Relaxed structures: Fm-3m Co2MnAl(100) on P4/nmm ZrSiSe(001)

4 cells of Co2MnAl(100) on 5 of ZrSiSe(001), with [01-1] along [120]; the film is strained by +1.1% and +1.1% in the plane and −1.2% along its normal. The learned potential PET-MAD placed the film on the substrate, for up to three pairs of terminations. DFT then relaxed up to 6 Å on each side of the interface, with the rest of the substrate held and the rest of the film rigid, and the same atoms of each slab alone.

The interface (20 Al, 40 Co, 20 Mn, 20 Se, 20 Si and 20 Zr atoms), relaxed in r2SCAN+rVV10:
140
Lattice="3.6095 7.2191 0 -7.2191 3.6095 0 0 0 43.2" pbc="T T F"
Se -5.417 3.612 6.848
Se -1.807 3.612 6.848
Se 1.802 3.612 6.848
Se -1.807 7.221 6.848
Se 1.802 7.221 6.848
Zr -3.612 1.806 7.977
Zr -0.002 1.806 7.977
Zr -3.612 5.416 7.977
Zr -0.002 5.416 7.977
Zr -3.612 9.025 7.977
Si -0.002 0.001 10.122
Si -1.808 1.804 10.122
Si -3.612 3.61 10.122
Si -0.002 3.61 10.122
Si -5.418 5.413 10.122
Si -1.808 5.413 10.122
Si 1.801 5.413 10.122
Si -3.612 7.22 10.122
Si -0.003 7.22 10.122
Si -1.808 9.023 10.122
Zr -5.414 3.61 12.274
Zr -1.805 3.61 12.274
Zr 1.805 3.61 12.274
Zr -1.805 7.219 12.274
Zr 1.805 7.219 12.274
Se -3.61 1.805 13.308
Se 0 1.805 13.308
Se -3.61 5.414 13.308
Se 0 5.414 13.308
Se -3.61 9.024 13.308
Se -5.414 3.61 15.471
Se -1.805 3.61 15.471
Se 1.805 3.61 15.471
Se -1.805 7.219 15.471
Se 1.805 7.219 15.471
Zr -3.61 1.805 16.505
Zr 0 1.805 16.505
Zr -3.61 5.414 16.505
Zr 0 5.414 16.505
Zr -3.61 9.024 16.505
Si -1.802 1.793 18.661
Si -3.617 3.618 18.666
Si -0.001 3.609 18.65
Si -5.407 5.419 18.666
Si -1.815 5.409 18.665
Si 1.802 5.425 18.66
Si -3.606 7.21 18.665
Si 0.01 7.222 18.66
Si 3.597 7.215 18.661
Si -1.805 9.023 18.651
Zr -5.439 3.612 20.783
Zr -1.811 3.589 20.783
Zr 1.808 3.629 20.781
Zr -1.788 7.217 20.78
Zr 1.805 7.217 20.832
Se -3.669 1.86 21.828
Se 0.055 1.865 21.836
Se -0.058 5.36 21.817
Se -3.551 8.96 21.839
Se -3.619 5.402 22.256
Co -4.498 3.46 23.648
Co -1.707 4.547 23.636
Co -5.559 6.26 23.648
Co -2.779 7.298 23.642
Co -1.12 1.648 23.787
Co 1.035 5.506 23.811
Co 0.089 7.919 23.793
Co -3.781 10.072 23.814
Mn -3.643 5.388 25.148
Al -2.733 2.737 25.249
Mn -0.038 3.578 25.204
Al -6.292 4.482 25.244
Al -0.999 6.3 25.249
Al -4.545 8.031 25.244
Mn -1.845 8.994 25.202
Mn 1.766 7.191 25.39
Co -0.934 1.789 26.618
Co -4.535 3.575 26.608
Co -1.833 4.496 26.61
Co 0.865 5.369 26.617
Co -5.453 6.277 26.612
Co -2.754 7.195 26.617
Co -0.052 8.098 26.62
Co -3.63 9.896 26.616
Mn -2.742 2.681 28.026
Al -0.035 3.579 28.035
Mn -6.35 4.483 28.026
Al -3.645 5.384 28.017
Mn -0.938 6.288 28.026
Al 1.769 7.189 28.048
Mn -4.548 8.092 28.026
Al -1.842 8.997 28.035
Co -0.938 1.776 29.42
Co -4.548 3.58 29.42
Co -1.841 4.483 29.42
Co 0.867 5.385 29.42
Co -5.45 6.288 29.42
Co -2.743 7.19 29.42
Co -0.036 8.092 29.42
Co -3.645 9.897 29.42
Al -2.743 2.678 30.814
Mn -0.036 3.58 30.814
Al -6.353 4.483 30.814
Mn -3.645 5.385 30.814
Al -0.938 6.288 30.814
Mn 1.769 7.19 30.814
Al -4.548 8.092 30.814
Mn -1.841 8.995 30.814
Co -0.938 1.776 32.209
Co -4.548 3.58 32.209
Co -1.841 4.483 32.209
Co 0.867 5.385 32.209
Co -5.45 6.288 32.209
Co -2.743 7.19 32.209
Co -0.036 8.092 32.209
Co -3.645 9.897 32.209
Mn -2.743 2.678 33.603
Al -0.036 3.58 33.603
Mn -6.353 4.483 33.603
Al -3.645 5.385 33.603
Mn -0.938 6.288 33.603
Al 1.769 7.19 33.603
Mn -4.548 8.092 33.603
Al -1.841 8.995 33.603
Co -0.938 1.776 34.998
Co -4.548 3.58 34.998
Co -1.841 4.483 34.998
Co 0.867 5.385 34.998
Co -5.45 6.288 34.998
Co -2.743 7.19 34.998
Co -0.036 8.092 34.998
Co -3.645 9.897 34.998
Al -2.743 2.678 36.392
Mn -0.036 3.58 36.392
Al -6.353 4.483 36.392
Mn -3.645 5.385 36.392
Al -0.938 6.288 36.392
Mn 1.769 7.19 36.392
Al -4.548 8.092 36.392
Mn -1.841 8.995 36.392

The strained slab of Fm-3m Co2MnAl(100) alone (20 Al, 40 Co and 20 Mn atoms), relaxed in r2SCAN+rVV10:
80
Lattice="3.6095 7.2191 0 -7.2191 3.6095 0 0 0 25.6" pbc="T T F"
Co -0.999 1.75 6.366
Co -4.609 3.555 6.366
Co -1.902 4.456 6.366
Co 0.806 5.359 6.366
Co -5.511 6.261 6.366
Co -2.804 7.164 6.366
Co -0.097 8.066 6.366
Co -3.706 9.87 6.366
Al -2.804 2.651 7.91
Mn -0.097 3.554 7.92
Al -6.414 4.456 7.91
Mn -3.707 5.358 7.92
Al -0.999 6.261 7.91
Mn 1.708 7.163 7.92
Al -4.609 8.066 7.91
Mn -1.902 8.968 7.92
Co -0.999 1.749 9.306
Co -4.609 3.554 9.306
Co -1.902 4.456 9.306
Co 0.805 5.359 9.306
Co -5.511 6.261 9.306
Co -2.804 7.163 9.306
Co -0.097 8.066 9.306
Co -3.706 9.87 9.306
Mn -2.804 2.651 10.7
Al -0.097 3.554 10.712
Mn -6.413 4.456 10.7
Al -3.706 5.359 10.712
Mn -0.999 6.261 10.7
Al 1.708 7.163 10.712
Mn -4.609 8.066 10.7
Al -1.902 8.968 10.712
Co -0.999 1.749 12.103
Co -4.609 3.554 12.103
Co -1.902 4.456 12.103
Co 0.805 5.359 12.103
Co -5.511 6.261 12.103
Co -2.804 7.163 12.103
Co -0.097 8.066 12.103
Co -3.706 9.87 12.103
Al -2.804 2.651 13.497
Mn -0.097 3.554 13.497
Al -6.413 4.456 13.497
Mn -3.706 5.359 13.497
Al -0.999 6.261 13.497
Mn 1.708 7.163 13.497
Al -4.609 8.066 13.497
Mn -1.902 8.968 13.497
Co -0.999 1.749 14.892
Co -4.609 3.554 14.892
Co -1.902 4.456 14.892
Co 0.805 5.359 14.892
Co -5.511 6.261 14.892
Co -2.804 7.163 14.892
Co -0.097 8.066 14.892
Co -3.706 9.87 14.892
Mn -2.804 2.651 16.286
Al -0.097 3.554 16.286
Mn -6.413 4.456 16.286
Al -3.706 5.359 16.286
Mn -0.999 6.261 16.286
Al 1.708 7.163 16.286
Mn -4.609 8.066 16.286
Al -1.902 8.968 16.286
Co -0.999 1.749 17.681
Co -4.609 3.554 17.681
Co -1.902 4.456 17.681
Co 0.805 5.359 17.681
Co -5.511 6.261 17.681
Co -2.804 7.163 17.681
Co -0.097 8.066 17.681
Co -3.706 9.87 17.681
Al -2.804 2.651 19.075
Mn -0.097 3.554 19.075
Al -6.413 4.456 19.075
Mn -3.706 5.359 19.075
Al -0.999 6.261 19.075
Mn 1.708 7.163 19.075
Al -4.609 8.066 19.075
Mn -1.902 8.968 19.075

The interface (20 Al, 40 Co, 20 Mn, 20 Se, 20 Si and 20 Zr atoms), relaxed in r2SCAN+rVV10:
140
Lattice="3.6095 7.2191 0 -7.2191 3.6095 0 0 0 43.2" pbc="T T F"
Se -5.417 3.612 6.755
Se -1.807 3.612 6.755
Se 1.802 3.612 6.755
Se -1.807 7.221 6.755
Se 1.802 7.221 6.755
Zr -3.612 1.806 7.884
Zr -0.002 1.806 7.884
Zr -3.612 5.416 7.884
Zr -0.002 5.416 7.884
Zr -3.612 9.025 7.884
Si -0.002 0.001 10.028
Si -1.808 1.804 10.029
Si -3.612 3.61 10.028
Si -0.002 3.61 10.028
Si -5.418 5.413 10.029
Si -1.808 5.413 10.029
Si 1.801 5.413 10.029
Si -3.612 7.22 10.028
Si -0.003 7.22 10.028
Si -1.808 9.023 10.029
Zr -5.414 3.61 12.181
Zr -1.805 3.61 12.181
Zr 1.805 3.61 12.181
Zr -1.805 7.219 12.181
Zr 1.805 7.219 12.181
Se -3.61 1.805 13.214
Se 0 1.805 13.214
Se -3.61 5.414 13.214
Se 0 5.414 13.214
Se -3.61 9.024 13.214
Se -5.414 3.61 15.378
Se -1.805 3.61 15.378
Se 1.805 3.61 15.378
Se -1.805 7.219 15.378
Se 1.805 7.219 15.378
Zr -3.61 1.805 16.412
Zr 0 1.805 16.412
Zr -3.61 5.414 16.412
Zr 0 5.414 16.412
Zr -3.61 9.024 16.412
Si -1.805 1.802 18.566
Si -3.609 3.608 18.566
Si 0.002 3.608 18.557
Si -5.413 5.416 18.567
Si -1.807 5.412 18.557
Si 1.807 5.415 18.559
Si -3.609 7.217 18.567
Si 0.001 7.221 18.558
Si 3.605 7.22 18.566
Si -1.807 9.021 18.564
Zr -5.416 3.611 20.675
Zr -1.798 3.605 20.671
Zr 1.806 3.614 20.676
Zr -1.807 7.212 20.673
Zr 1.801 7.217 20.677
Se 0.008 5.411 21.723
Se 0.005 1.845 21.841
Se -3.624 9.039 21.833
Se -0.041 8.999 21.814
Se -3.573 5.375 21.85
Mn -1.494 1.917 24.11
Mn -3.347 7.326 24.104
Mn -5.122 3.729 24.209
Mn 0.277 5.505 24.177
Al 1.175 2.802 24.309
Al -2.443 4.605 24.287
Al 3.009 6.408 24.277
Al -0.629 8.249 24.263
Co 0.281 0.992 25.607
Co -3.315 2.808 25.601
Co -0.631 3.708 25.59
Co 2.093 4.607 25.588
Co -4.233 5.53 25.618
Co -1.539 6.428 25.558
Co 1.193 7.333 25.553
Co -2.418 9.126 25.597
Al -1.522 1.903 26.998
Mn 1.174 2.812 27.015
Al -5.128 3.709 27.007
Mn -2.422 4.626 27.009
Al 0.278 5.526 26.982
Mn 2.985 6.412 27.005
Al -3.322 7.327 26.999
Mn -0.611 8.22 26.997
Co 0.282 0.999 28.388
Co -3.324 2.811 28.384
Co -0.623 3.719 28.385
Co 2.082 4.614 28.383
Co -4.233 5.521 28.389
Co -1.518 6.423 28.385
Co 1.185 7.32 28.384
Co -2.421 9.127 28.383
Mn -1.523 1.908 29.788
Al 1.184 2.811 29.788
Mn -5.133 3.713 29.788
Al -2.425 4.615 29.788
Mn 0.282 5.518 29.788
Al 2.989 6.42 29.788
Mn -3.328 7.322 29.788
Al -0.621 8.225 29.788
Co 0.282 1.006 31.182
Co -3.328 2.811 31.182
Co -0.621 3.713 31.182
Co 2.087 4.615 31.182
Co -4.23 5.518 31.182
Co -1.523 6.42 31.182
Co 1.184 7.322 31.182
Co -2.425 9.127 31.182
Al -1.523 1.908 32.577
Mn 1.184 2.811 32.577
Al -5.133 3.713 32.577
Mn -2.425 4.615 32.577
Al 0.282 5.518 32.577
Mn 2.989 6.42 32.577
Al -3.328 7.322 32.577
Mn -0.621 8.225 32.577
Co 0.282 1.006 33.971
Co -3.328 2.811 33.971
Co -0.621 3.713 33.971
Co 2.087 4.615 33.971
Co -4.23 5.518 33.971
Co -1.523 6.42 33.971
Co 1.184 7.322 33.971
Co -2.425 9.127 33.971
Mn -1.523 1.908 35.365
Al 1.184 2.811 35.365
Mn -5.133 3.713 35.365
Al -2.425 4.615 35.365
Mn 0.282 5.518 35.365
Al 2.989 6.42 35.365
Mn -3.328 7.322 35.365
Al -0.621 8.225 35.365
Co 0.282 1.006 36.76
Co -3.328 2.811 36.76
Co -0.621 3.713 36.76
Co 2.087 4.615 36.76
Co -4.23 5.518 36.76
Co -1.523 6.42 36.76
Co 1.184 7.322 36.76
Co -2.425 9.127 36.76

The strained slab of Fm-3m Co2MnAl(100) alone (20 Al, 40 Co and 20 Mn atoms), relaxed in r2SCAN+rVV10:
80
Lattice="3.6095 7.2191 0 -7.2191 3.6095 0 0 0 25.6" pbc="T T F"
Mn -1.519 1.905 6.492
Mn -5.129 3.71 6.492
Mn 0.286 5.515 6.492
Mn -3.324 7.32 6.492
Al 1.188 2.808 6.608
Al -2.421 4.613 6.608
Al 2.993 6.417 6.608
Al -0.617 8.222 6.608
Co 0.286 1.003 7.878
Co -3.324 2.808 7.878
Co -0.617 3.71 7.878
Co 2.091 4.613 7.878
Co -4.226 5.515 7.878
Co -1.519 6.417 7.878
Co 1.188 7.32 7.878
Co -2.421 9.124 7.878
Al -1.519 1.905 9.308
Mn 1.188 2.808 9.326
Al -5.129 3.71 9.308
Mn -2.421 4.613 9.326
Al 0.286 5.515 9.308
Mn 2.993 6.417 9.326
Al -3.324 7.32 9.308
Mn -0.617 8.222 9.326
Co 0.286 1.003 10.692
Co -3.324 2.808 10.692
Co -0.617 3.71 10.692
Co 2.091 4.613 10.692
Co -4.226 5.515 10.692
Co -1.519 6.417 10.692
Co 1.188 7.32 10.692
Co -2.421 9.125 10.692
Mn -1.519 1.905 12.103
Al 1.188 2.808 12.103
Mn -5.129 3.71 12.103
Al -2.421 4.613 12.103
Mn 0.286 5.515 12.103
Al 2.993 6.417 12.103
Mn -3.324 7.32 12.103
Al -0.617 8.222 12.103
Co 0.286 1.003 13.497
Co -3.324 2.808 13.497
Co -0.617 3.71 13.497
Co 2.091 4.613 13.497
Co -4.226 5.515 13.497
Co -1.519 6.417 13.497
Co 1.188 7.32 13.497
Co -2.421 9.125 13.497
Al -1.519 1.905 14.892
Mn 1.188 2.808 14.892
Al -5.129 3.71 14.892
Mn -2.421 4.613 14.892
Al 0.286 5.515 14.892
Mn 2.993 6.417 14.892
Al -3.324 7.32 14.892
Mn -0.617 8.222 14.892
Co 0.286 1.003 16.286
Co -3.324 2.808 16.286
Co -0.617 3.71 16.286
Co 2.091 4.613 16.286
Co -4.226 5.515 16.286
Co -1.519 6.417 16.286
Co 1.188 7.32 16.286
Co -2.421 9.125 16.286
Mn -1.519 1.905 17.681
Al 1.188 2.808 17.681
Mn -5.129 3.71 17.681
Al -2.421 4.613 17.681
Mn 0.286 5.515 17.681
Al 2.993 6.417 17.681
Mn -3.324 7.32 17.681
Al -0.617 8.222 17.681
Co 0.286 1.003 19.075
Co -3.324 2.808 19.075
Co -0.617 3.71 19.075
Co 2.091 4.613 19.075
Co -4.226 5.515 19.075
Co -1.519 6.417 19.075
Co 1.188 7.32 19.075
Co -2.421 9.125 19.075
